Relaxed structures: amorphous In69Zn22Sn9 oxide

A learned potential made each cell by melting and quenching, and DFT then relaxed it at 0 K.

A cell of the glass, with its volume free (In28O59Sn4Zn9), relaxed in r2SCAN+rVV10:
100
Lattice="10.9264 0 0 0 10.9264 0 0 0 10.9264" pbc="T T T"
O 7.798 7.941 0.099
O 2.665 8.843 0.126
Zn 10.057 3.309 0.174
In 8.782 0.302 0.312
O 4.39 3.441 0.262
O 3.502 0.893 0.493
In 5.841 5.096 0.624
O 6.758 0.935 0.772
In 0.984 1.034 1.048
O 4.065 6.175 1.032
O 0.235 8.199 1.223
O 5.615 9.14 1.382
O 9.889 1.697 1.565
O 7.199 3.77 1.576
In 10.886 6.238 1.683
O 9.996 4.418 1.898
In 3.479 2.629 1.97
O 1.461 2.853 1.992
In 4.072 10.392 2.027
O 8.729 10.054 2.066
O 6.552 6.409 2.176
In 7.686 8.264 2.172
Zn 4.798 7.382 2.383
O 1.929 10.768 2.38
In 6.718 2.003 2.552
In 1.45 8.824 2.816
O 4.773 1.184 3.033
In 8.112 5.092 3.012
O 9.197 6.948 3.031
O 3.551 8.757 3.194
In 10.74 2.885 3.31
O 1.073 6.668 3.42
Zn 9.253 0.145 3.504
O 3.627 3.665 3.683
O 4.161 6.432 4.021
O 6.152 3.393 4.176
In 2.409 5.234 4.237
O 7.554 1.028 4.293
O 10.638 1.024 4.35
O 6.813 8.952 4.311
O 8.993 3.546 4.497
Zn 4.27 2.125 4.74
O 0.927 3.844 4.947
O 7.355 5.731 4.863
O 1.347 9.202 4.953
In 5.363 5.205 5.132
In 3.661 8.205 5.231
In 0.164 7.357 5.351
Sn 6.438 10.59 5.419
In 7.863 7.533 5.493
Sn 7.334 2.85 5.656
In 0.755 0.087 5.847
O 2.745 1.163 5.789
O 2.108 6.803 5.818
O 9.561 8.627 5.804
O 4.639 9.882 6.055
O 5.63 1.52 6.158
O 3.622 4.361 6.166
In 10.2 3.869 6.291
O 4.787 6.879 6.614
In 2.186 2.985 6.696
O 10.316 5.876 6.753
O 6.359 4.377 6.882
O 7.716 10.659 6.894
O 0.355 2.099 7.11
O 8.588 2.829 7.197
In 3.932 0.424 7.441
In 3.001 5.989 7.447
O 7.544 7.629 7.586
O 10.575 10.494 7.625
Zn 5.156 3.373 7.889
In 8.97 9.16 7.886
O 1.541 4.485 8.114
In 5.985 6.449 8.259
Zn 7.813 1.024 8.356
O 3.607 2.437 8.427
O 2.097 0.052 8.543
In 0.181 5.937 8.791
O 1.923 7.409 8.794
Sn 0.225 1.063 8.865
O 6.565 2.42 8.984
Zn 8.054 3.732 9.015
O 3.996 5.339 9.19
O 10.043 7.737 9.203
O 4.973 10.74 9.251
O 4.952 7.795 9.535
O 7.971 10.274 9.526
O 9.325 1.813 9.632
O 6.923 5.303 9.737
O 9.577 4.821 9.803
In 2.551 3.84 9.946
Zn 3.177 10.376 10.023
Zn 8.532 6.522 10.095
O 0.985 2.428 10.245
In 0.659 8.751 10.183
In 6.275 9.214 10.281
In 5.283 1.623 10.378
Sn 3.242 6.986 10.366
O 0.022 10.707 10.525
O 1.456 5.666 10.799

A cell of the glass, with its volume free (In28O57Sn3Zn9), relaxed in r2SCAN+rVV10:
97
Lattice="10.9647 0 0 0 10.9647 0 0 0 10.9647" pbc="T T T"
O 0.484 8.587 0.054
O 1.787 0.779 0.208
In 7.968 4.646 0.24
O 7.221 0.208 0.659
O 4.842 2.331 0.727
In 10.915 5 0.994
O 6.201 5.277 1.144
In 5.129 7.015 1.169
O 5.646 8.97 1.176
O 10.292 10.922 1.294
O 3.09 7.528 1.529
O 7.468 2.962 1.629
In 3.605 9.655 1.592
O 10.959 2.974 1.66
O 3.411 4.613 1.664
Sn 0.915 1.083 1.942
In 10.746 8.771 2.02
Zn 8.403 10.823 2.075
O 9.001 5.033 2.215
O 0.497 6.564 2.406
O 1.632 9.998 2.416
O 8.722 8.96 2.505
Sn 4.262 2.993 2.582
O 2.588 1.906 2.933
In 9.199 2.872 2.924
Zn 2.489 6.029 2.889
In 6.909 5.107 3.198
O 5.835 6.956 3.186
Zn 7.402 8.128 3.509
O 5.246 1.578 3.662
Zn 10.14 5.873 3.733
O 4.012 9.706 3.698
O 8.359 1.023 3.816
O 0.163 1.218 3.779
O 5.106 4.233 3.938
O 10.48 3.916 4.34
O 2.366 4.679 4.405
In 1.931 9.204 4.382
In 1.29 2.865 4.476
O 7.835 3.776 4.534
Zn 4.664 7.951 4.467
O 10.797 9.218 4.471
O 8.402 6.657 4.557
O 2.8 7.322 4.643
In 3.954 0.531 4.893
In 9.85 0.172 5.092
In 6.819 2.008 5.055
O 6.409 8.26 5.297
O 10.794 6.247 5.646
Zn 1.696 6.051 5.747
O 2.802 2.26 5.813
In 4.014 4.168 5.778
In 9.684 8.002 5.803
O 2.451 10.44 5.946
Zn 6.985 6.546 6.028
O 5.783 0.362 6.087
In 9.435 4.269 6.09
O 8.632 9.851 6.282
O 10.653 1.587 6.41
O 5.509 2.933 6.6
O 5.448 5.614 6.828
In 6.459 9.547 6.883
O 8.217 2.732 7.051
In 1.549 1.059 7.234
O 2.717 5.172 7.204
O 8.175 5.615 7.32
O 4.613 8.618 7.42
Zn 5.157 1.401 7.689
In 6.762 4.089 7.823
O 10.623 4.406 7.893
O 9.928 8.022 7.877
In 4.092 6.677 8.049
O 3.455 0.677 8.163
In 2.934 9.57 8.159
Zn 9.036 9.652 8.339
O 1.021 10.285 8.349
In 9.739 2.133 8.458
In 9.845 6.182 8.64
O 2.299 7.625 8.612
In 1.62 4.089 8.739
O 7.149 9.169 8.793
O 0.845 2.176 8.899
O 9.438 0.234 9.292
O 3.442 3.287 9.386
O 5.844 1.035 9.459
O 6.325 3.94 9.824
O 8.643 2.868 10.125
In 3.531 1.316 10.174
O 4.302 6.416 10.157
In 0.224 10.572 10.231
O 1.275 5.359 10.397
In 6.074 9.956 10.352
O 3.875 10.123 10.482
O 9.457 5.895 10.607
In 2.079 7.276 10.624
In 4.464 4.396 10.776
Sn 6.932 2 10.877

A cell of the glass, with its volume free (In28O59Sn4Zn9), relaxed in r2SCAN+rVV10:
100
Lattice="10.8635 0 0 0 10.8635 0 0 0 10.8635" pbc="T T T"
In 5.663 6.823 0.142
O 3.97 10.391 0.055
O 1.924 4.214 0.201
O 1.566 1.275 0.273
In 8.6 7.985 0.601
In 2.593 8.386 0.603
O 9.706 1.644 0.695
O 8.99 10.045 0.706
In 0.549 5.801 0.876
O 6.803 0.785 1.026
O 4.654 5.277 1.015
In 0.168 10.693 1.159
O 4.051 2.505 1.317
O 7.383 6.472 1.291
O 7.712 3.803 1.571
In 5.718 9.873 1.612
In 6.046 2.595 1.722
O 10.172 7.254 1.691
In 2.943 0.853 1.817
O 10.825 3.982 1.912
O 2.017 6.859 2.005
O 4.523 8.116 2.045
O 2.009 9.714 2.168
Zn 9.275 2.918 2.402
In 3.971 6.093 2.844
Zn 8.609 10.645 2.821
O 4.417 0.014 2.958
Zn 0.429 8.032 3.036
O 1.346 1.53 3.051
O 10.402 9.904 3.079
In 7.621 5.591 3.169
In 1.452 3.558 3.309
O 6.954 9.997 3.411
O 3.334 4.197 3.488
O 9.23 1.468 3.7
O 6.291 2.403 3.825
In 3.349 9.13 3.766
O 5.715 5.417 3.956
O 8.195 7.329 4.207
O 8.75 4.231 4.32
In 0.288 0.456 4.467
O 3.312 7.181 4.532
In 5.652 0.463 4.624
O 0.771 4.934 4.672
Zn 6.759 8.455 4.743
In 4.812 3.725 4.93
O 0.57 7.659 4.958
In 7.994 2.446 5.154
O 5.046 9.303 5.162
O 2.066 10.18 5.195
O 4.199 1.748 5.385
Sn 1.986 6.213 5.678
In 9.505 7.738 5.792
In 10.053 4.562 5.988
O 9.937 0.046 6.142
O 1.284 2.133 6.133
O 6.894 1.044 6.312
O 3.47 4.84 6.301
In 2.951 0.732 6.577
O 7.78 8.69 6.574
O 9.375 2.762 6.732
Zn 4.282 8.445 6.691
Zn 1.317 9.069 6.653
O 6.027 3.698 6.845
O 8.998 6.048 7.069
O 2.597 7.546 7.131
O 0.875 5.262 7.289
In 8.113 10.547 7.281
Sn 10.709 1.41 7.478
O 10.696 8.244 7.511
In 2.279 3.616 7.652
O 5.607 7.452 7.697
In 5.266 5.39 7.754
O 3.903 10.093 7.871
O 1.303 10.832 7.85
Zn 7.575 7.27 8.117
In 5.964 2.134 8.307
O 3.594 1.979 8.404
In 10.428 6.326 8.692
O 9.521 0.178 8.845
O 0.713 2.662 8.766
O 3.557 4.923 8.949
Zn 2.68 6.732 8.902
O 6.714 0.099 8.955
Zn 10.522 9.252 9.148
In 5.202 9.451 9.335
O 7.957 2.461 9.35
O 6.732 5.799 9.371
O 8.997 7.82 9.439
In 2.516 0.287 9.527
O 1.127 6.884 9.999
O 3.983 7.729 10.009
O 5.643 3.259 10.138
O 9.899 4.842 10.218
Sn 8.209 0.759 10.416
In 7.822 4.312 10.36
O 1.076 9.603 10.418
Sn 3.825 3.891 10.72
In 0.251 2.989 10.756
O 6.535 8.771 10.839

A cell of the glass, with its volume free (In28O57Sn3Zn9), relaxed in r2SCAN+rVV10:
97
Lattice="10.802 0 0 0 10.802 0 0 0 10.802" pbc="T T T"
O 6.896 4.738 0.108
O 4.414 5.763 0.137
O 1.771 6.874 0.112
Zn 4.844 10.414 0.058
O 3.862 3.139 0.186
In 10.299 10.144 0.534
O 3.133 9.847 0.564
In 2.582 4.962 0.693
In 10.642 6.72 0.675
O 0.914 0.721 0.898
O 9.517 8.323 0.858
Zn 7.603 8.731 0.911
O 8.306 10.72 0.881
Zn 0.314 2.457 0.975
O 5.882 1.015 1.099
In 8.576 3.982 1.217
O 5.555 7.966 1.229
In 6.007 5.922 1.731
In 4.667 2.467 2.047
O 10.384 3.504 2.341
In 2.299 10.775 2.285
O 7.86 5.438 2.622
O 2.719 2.091 2.74
O 7.923 2.589 2.71
In 7.285 0.487 2.778
O 2.268 4.896 2.767
O 10.525 6.701 2.831
O 7.449 8.754 2.847
O 5.125 4.4 2.897
O 0.748 9.603 3.038
In 5.15 8.646 3.249
Zn 0.364 4.998 3.271
O 4.08 10.498 3.279
O 3.144 7.711 3.638
In 8.546 7.184 3.675
O 5.69 1.971 3.866
In 1.116 7.823 4.004
In 9.68 2.335 4.071
In 6.902 3.905 4.15
In 3.797 5.804 4.1
O 5.719 6.748 4.061
O 8.821 0.381 4.289
Sn 1.961 2.935 4.392
O 6.236 10.12 4.491
O 0.735 1.359 4.575
Zn 10.589 10.33 4.593
O 0.173 3.956 4.88
Sn 4.785 0.609 5.018
O 9.531 8.511 5.032
O 8.062 5.833 5.285
O 2.878 4.432 5.385
O 8.384 3.08 5.506
O 3.282 1.923 5.721
O 0.718 6.703 5.727
In 7.861 9.7 5.671
O 3.608 10.158 6.114
O 5.988 4.054 6.177
In 6.263 6.294 6.346
O 4.053 6.475 6.35
In 9.784 5.196 6.369
O 0.483 10.15 6.486
O 6.096 1.11 6.589
Zn 4.193 3.513 6.579
O 6.286 8.398 6.837
In 2.049 0.598 6.917
In 4.014 8.412 7.03
Sn 7.372 2.678 7.19
In 2.146 5.71 7.151
In 10.631 8.256 7.191
O 8.818 9.665 7.515
O 0.505 4.598 7.7
O 9.328 6.794 7.777
O 1.939 7.765 7.89
O 8.497 4.214 7.999
Zn 10.155 0.233 8.101
Zn 5.198 0.77 8.268
O 8.665 1.524 8.283
O 0.755 1.731 8.292
O 3.457 4.065 8.295
O 6.041 5.906 8.49
Zn 7.285 9.089 8.488
O 3.346 0.784 8.614
O 6.193 2.508 8.925
In 10.236 3.363 9.009
O 4.153 8.769 9.072
In 8.104 5.943 9.252
In 2.486 2.46 9.424
O 0.261 9.614 9.407
O 6.278 10.493 9.495
In 5.22 4.225 9.626
In 2.154 8.73 9.835
In 5.289 7.376 9.963
O 7.345 7.824 9.961
In 7.55 1.272 10.213
O 1.179 3.678 10.508
O 9.608 5.23 10.565
O 9.281 2.453 10.71

A cell of the glass, with its volume free (In28O59Sn4Zn9), relaxed in r2SCAN+rVV10:
100
Lattice="10.8919 0 0 0 10.8919 0 0 0 10.8919" pbc="T T T"
O 6.869 3.352 0.142
Sn 10.72 2.335 0.363
O 8.221 7.034 0.549
Sn 4.932 3.486 0.623
In 5.364 10.533 0.727
O 4.244 1.588 0.803
O 5.197 5.556 0.789
O 6.06 8.631 0.928
O 0.98 0.727 1.036
Zn 1.428 5.07 0.962
O 9.077 9.531 1.043
O 8.992 1.556 1.146
Zn 2.829 8.331 1.063
In 10.232 7.516 1.216
O 0.961 8.977 1.307
O 0.31 3.545 1.911
O 3.056 4.279 1.936
O 8.516 4.583 1.906
O 6.434 0.787 2.154
In 7.549 2.832 2.315
In 7.195 7.552 2.333
O 0.648 6.299 2.357
O 5.457 3.416 2.612
O 3.527 7.331 2.649
In 8.357 10.804 2.591
Sn 4.542 5.538 2.753
O 3.448 10.444 2.805
In 1.147 10.419 2.909
In 4.672 1.28 3.218
In 9.971 5.101 3.214
O 9.172 7.24 3.208
In 1.756 3.125 3.432
O 6.281 6.133 3.497
O 7.257 9.24 3.702
O 0.843 1.331 3.907
O 8.379 1.662 3.908
In 1.94 6.655 3.887
O 9.963 10.156 3.874
O 1.457 8.765 4.243
Zn 3.513 9.158 4.246
O 3.366 2.295 4.461
O 0.85 4.729 4.482
O 3.722 5.349 4.643
In 8.982 8.547 4.883
O 5.47 0.657 5.103
In 10.164 0.973 5.174
O 6.383 3.585 5.2
O 9.115 5.159 5.179
Zn 4.466 3.665 5.293
In 7.087 5.533 5.346
O 4.592 8.072 5.41
In 6.123 9.479 5.535
In 7.289 1.821 5.776
O 1.827 6.912 5.988
O 7.358 7.585 6.044
In 10.87 5.745 6.128
O 2.855 10.098 6.062
O 7.864 10.575 6.229
Sn 1.204 8.934 6.312
O 9.249 2.335 6.413
In 3.826 0.938 6.495
O 10.25 7.836 6.475
In 3.845 6.504 6.602
O 0.056 10.543 6.653
O 4.022 2.915 7.091
O 5.686 5.416 7.125
O 0.995 2.584 7.365
O 5.211 10.302 7.505
Zn 0.848 0.746 7.991
O 6.922 2.064 7.971
In 10.024 3.306 7.989
Zn 5.682 3.533 8.034
In 6.707 7.098 8.03
O 0.088 5.183 8.053
O 1.852 8.465 8.198
In 7.127 10.798 8.197
O 2.796 5.616 8.277
Zn 9.37 7.731 8.304
In 2.464 3.551 8.426
O 2.759 0.594 8.566
O 4.752 7.584 8.611
In 3.641 9.453 8.585
O 8.302 5.973 8.701
O 7.756 8.812 8.726
In 1.036 6.708 9.268
O 10.566 0.883 9.59
O 4.39 3.893 9.614
O 10.493 8.24 9.79
O 9.358 3.237 9.941
In 4.158 6.067 9.92
O 6.933 0.123 10.242
Zn 7.821 1.845 10.314
O 1.639 2.938 10.33
In 2.599 0.982 10.619
In 8.589 5.124 10.673
Zn 7.669 8.845 10.664
O 3.535 9.833 10.714
In 10.706 10.083 10.727
O 10.717 5.723 10.812
O 2.448 6.705 10.857
